Relaxed structures: P-3m1 Ta2C(0001) on Fm-3m TaN(100)

6 cells of Ta2C(0001) on 5 of TaN(100), with [11-20] along [011]; the film is strained by +0.0% and −3.8% in the plane and +1.5% along its normal. The learned potential PET-MAD placed the film on the substrate, for up to three pairs of terminations. DFT then relaxed up to 6 Å on each side of the interface, with the rest of the substrate held and the rest of the film rigid, and the same atoms of each slab alone.

The interface (18 C, 30 N and 66 Ta atoms), relaxed in r2SCAN+rVV10:
114
Lattice="3.1032 0 0 0 15.5158 0 0 0 40.32" pbc="T T F"
N 2.826 3.003 6.809
N 2.826 6.106 6.809
N 2.826 9.209 6.809
N 2.826 12.312 6.809
N 2.826 15.415 6.809
Ta 1.272 1.448 7.17
Ta 1.272 4.551 7.17
Ta 1.272 7.654 7.17
Ta 1.272 10.757 7.17
Ta 1.272 13.86 7.17
Ta 2.865 3.025 9.095
Ta 2.865 6.128 9.095
Ta 2.865 9.231 9.095
Ta 2.865 12.334 9.095
Ta 2.865 15.437 9.095
N 1.314 1.476 9.346
N 1.314 4.58 9.346
N 1.314 7.683 9.346
N 1.314 10.786 9.346
N 1.314 13.889 9.346
N 2.802 3.011 11.35
N 2.802 6.114 11.35
N 2.802 9.217 11.35
N 2.802 12.32 11.35
N 2.802 15.423 11.35
Ta 1.259 1.462 11.561
Ta 1.259 4.565 11.561
Ta 1.259 7.668 11.561
Ta 1.259 10.771 11.561
Ta 1.259 13.874 11.561
Ta 2.999 9.266 13.545
Ta 2.986 0.096 13.558
Ta 3.041 3.024 13.565
Ta 3.061 6.142 13.566
N 1.405 13.962 13.603
N 1.495 4.585 13.714
Ta 2.945 12.305 13.661
N 1.478 7.69 13.795
N 1.429 10.76 13.892
N 1.461 1.549 13.979
N 2.983 9.238 15.706
Ta 1.426 13.776 15.709
Ta 1.381 4.559 15.849
N 2.99 6.133 15.773
N 2.993 15.39 15.76
N 2.978 3.01 15.884
Ta 1.423 7.777 16.015
N 2.989 12.189 16.051
Ta 1.428 1.443 16.176
Ta 1.431 10.618 16.316
N 1.44 14.011 17.776
N 1.449 4.519 17.916
N 1.456 7.223 17.886
Ta 2.994 2.95 18.333
N 1.437 11.124 18.448
Ta 2.989 12.633 18.406
Ta 2.988 15.453 18.366
N 1.441 1.425 18.469
Ta 3.002 5.938 18.633
Ta 1.444 9.075 18.771
Ta 1.444 1.273 20.71
Ta 1.444 11.526 20.765
Ta 2.997 14.156 20.902
Ta 2.997 3.893 21.012
Ta 1.445 6.384 21.103
Ta 2.997 8.924 21.087
C 2.996 0.405 22.125
C 1.445 13.299 22.134
C 1.445 2.962 22.187
C 2.996 10.735 22.176
C 2.997 5.56 22.369
C 1.445 8.133 22.366
Ta 2.997 2.103 23.422
Ta 2.997 12.473 23.411
Ta 1.444 15.061 23.414
Ta 1.445 4.671 23.546
Ta 1.445 9.915 23.495
Ta 2.997 7.286 23.59
Ta 1.445 1.293 25.94
Ta 2.997 3.879 25.94
Ta 1.445 6.465 25.94
Ta 2.997 9.051 25.94
Ta 1.445 11.637 25.94
Ta 2.997 14.223 25.94
C 2.996 0.436 27.218
C 1.445 3.022 27.218
C 2.996 5.608 27.218
C 1.445 8.194 27.218
C 2.996 10.78 27.218
C 1.445 13.366 27.218
Ta 2.999 2.164 28.496
Ta 1.447 4.75 28.496
Ta 2.999 7.336 28.496
Ta 1.447 9.922 28.496
Ta 2.999 12.508 28.496
Ta 1.447 15.094 28.496
Ta 1.447 1.329 30.927
Ta 2.999 3.915 30.927
Ta 1.447 6.501 30.927
Ta 2.999 9.087 30.927
Ta 1.447 11.673 30.927
Ta 2.999 14.259 30.927
C 3 0.476 32.209
C 1.448 3.062 32.209
C 3 5.648 32.209
C 1.448 8.234 32.209
C 3 10.82 32.209
C 1.448 13.406 32.209
Ta 3 2.203 33.502
Ta 1.448 4.788 33.502
Ta 3 7.374 33.502
Ta 1.448 9.96 33.502
Ta 3 12.546 33.502
Ta 1.448 15.132 33.502

The strained slab of P-3m1 Ta2C(0001) alone (18 C and 36 Ta atoms), relaxed in r2SCAN+rVV10:
54
Lattice="3.1032 0 0 0 15.5158 0 0 0 25.6" pbc="T T F"
Ta 1.344 1.285 6.555
Ta 2.896 3.871 6.555
Ta 1.344 6.457 6.555
Ta 2.896 9.043 6.555
Ta 1.344 11.629 6.555
Ta 2.896 14.215 6.555
C 2.896 0.433 7.799
C 1.344 3.019 7.799
C 2.896 5.606 7.799
C 1.344 8.191 7.799
C 2.896 10.777 7.799
C 1.344 13.363 7.799
Ta 2.896 2.171 9.055
Ta 1.344 4.758 9.055
Ta 2.896 7.343 9.055
Ta 1.344 9.929 9.055
Ta 2.896 12.515 9.055
Ta 1.344 15.101 9.054
Ta 1.344 1.341 11.521
Ta 2.896 3.927 11.521
Ta 1.344 6.513 11.521
Ta 2.896 9.099 11.521
Ta 1.344 11.685 11.521
Ta 2.896 14.271 11.521
C 2.896 0.483 12.8
C 1.344 3.069 12.8
C 2.896 5.655 12.8
C 1.344 8.241 12.8
C 2.896 10.827 12.8
C 1.344 13.413 12.8
Ta 2.898 2.212 14.077
Ta 1.346 4.798 14.077
Ta 2.898 7.384 14.077
Ta 1.346 9.97 14.077
Ta 2.898 12.556 14.077
Ta 1.346 15.142 14.077
Ta 1.346 1.377 16.508
Ta 2.898 3.963 16.508
Ta 1.346 6.549 16.508
Ta 2.898 9.134 16.508
Ta 1.346 11.72 16.508
Ta 2.898 14.306 16.508
C 2.899 0.524 17.791
C 1.347 3.11 17.791
C 2.899 5.696 17.791
C 1.347 8.282 17.791
C 2.899 10.868 17.791
C 1.347 13.454 17.791
Ta 2.899 2.25 19.083
Ta 1.347 4.836 19.083
Ta 2.899 7.422 19.083
Ta 1.347 10.008 19.083
Ta 2.899 12.594 19.083
Ta 1.347 15.18 19.083
